Relaxed point defects in CuAlSi2As4 (I-4)

Each is one defect in a periodic cell, named by the atoms that it adds and removes. Nearby atoms may have rearranged, and its site needn't be the most stable one. Unless it was free, the lattice is the bulk crystal's, which may come from another functional.

One interstitial H atom (Al6As24Cu6HSi12, charge +1), loosely relaxed in HSE06:
49
Lattice="2.7783 -8.335 -5.4577 2.7783 8.335 -5.4577 8.335 -2.7783 5.4577" pbc="T T T"
Al 5.583 -2.775 -8.207
Al 5.457 2.801 -8.161
Si 8.443 -0.047 -8.105
As 4.142 -4.187 -6.787
As 6.99 -1.344 -6.775
As 4.125 1.318 -6.763
Si 5.638 -5.493 -5.539
Cu 2.795 -2.754 -5.46
Cu 8.357 -2.776 -5.464
Si 5.577 0.004 -5.456
Cu 2.791 2.782 -5.463
Si 11.123 0.004 -5.441
H 4.2 -8.165 -4.937
As 6.923 -4.114 -4.129
As 12.453 -4.135 -4.123
As 4.233 -1.42 -4.142
As 9.782 -1.425 -4.134
As 6.919 1.429 -4.144
As 4.231 4.124 -4.143
As 4.403 -6.863 -4.021
Al 2.794 0.014 -2.763
Al 8.365 -5.552 -2.744
Si 5.565 -2.771 -2.734
Si 11.111 -2.782 -2.729
Al 8.341 0 -2.735
Si 5.589 2.785 -2.744
Si 11.098 2.782 -2.738
As 9.756 -9.632 -1.344
As 6.954 -6.967 -1.29
As 4.208 -4.135 -1.345
As 9.762 -4.115 -1.322
As 1.379 -1.443 -1.347
As 6.913 -1.429 -1.321
As 4.236 1.432 -1.348
As 9.769 1.433 -1.326
As 6.928 4.129 -1.326
Cu 11.035 5.545 -0.07
Cu 5.561 -5.544 -0.001
Si 2.787 -2.791 -0.007
Si 8.34 -2.769 -0.014
Cu 5.578 0.02 0.004
Si 8.35 2.783 -0.021
As 9.679 -6.876 1.306
As 7.003 -4.194 1.308
As 4.148 -1.355 1.302
As 9.684 -1.345 1.307
As 7.018 1.366 1.312
Al 5.575 -2.783 2.716
Si 8.363 0.017 2.71

One interstitial H atom (Al6As24Cu6HSi12, charge -1), relaxed in HSE06:
49
Lattice="2.7783 -8.335 -5.4577 2.7783 8.335 -5.4577 8.335 -2.7783 5.4577" pbc="T T T"
Cu 5.583 -0.009 -10.817
Si 8.322 0.022 -8.161
Al 5.478 -2.837 -8.108
As 3.993 -4.347 -6.896
As 6.951 -1.341 -6.775
As 4.137 1.355 -6.779
Si 5.49 -5.488 -5.517
Cu 2.812 -2.814 -5.507
Cu 8.33 -2.77 -5.455
Cu 2.809 2.818 -5.467
Si 5.547 0.007 -5.45
Si 11.08 0.032 -5.388
As 4.24 -6.941 -4.115
As 6.87 -4.118 -4.144
As 12.453 -4.14 -4.094
As 4.206 -1.436 -4.14
As 9.736 -1.408 -4.093
As 6.883 1.444 -4.123
As 4.21 4.18 -4.117
Al 2.778 -5.533 -2.729
Al 8.308 -5.532 -2.742
Si 5.564 -2.761 -2.721
Si 11.101 -2.775 -2.714
Al 2.796 0.009 -2.745
Al 8.307 0.02 -2.694
Si 5.549 2.816 -2.726
Si 11.113 2.805 -2.694
As 4.158 1.497 -1.352
As 6.924 4.175 -1.357
As 6.908 -6.975 -1.296
As 4.194 -4.091 -1.302
As 9.746 -4.13 -1.32
As 1.362 -1.394 -1.298
As 6.902 -1.426 -1.282
As 9.74 1.469 -1.295
As 9.717 -9.691 -1.13
Cu 5.503 0.071 -0.056
Cu 5.556 -5.528 0.026
Si 8.362 -2.775 0.013
Si 2.781 -2.735 0.026
Si 8.309 2.83 0.001
As 9.669 -6.865 1.347
As 9.747 -1.366 1.288
As 4.119 -1.284 1.332
As 6.921 1.428 1.268
As 7.003 -4.179 1.357
H 7.047 -1.245 1.636
Si 7.999 -0.318 2.478
Al 5.622 -2.666 2.733
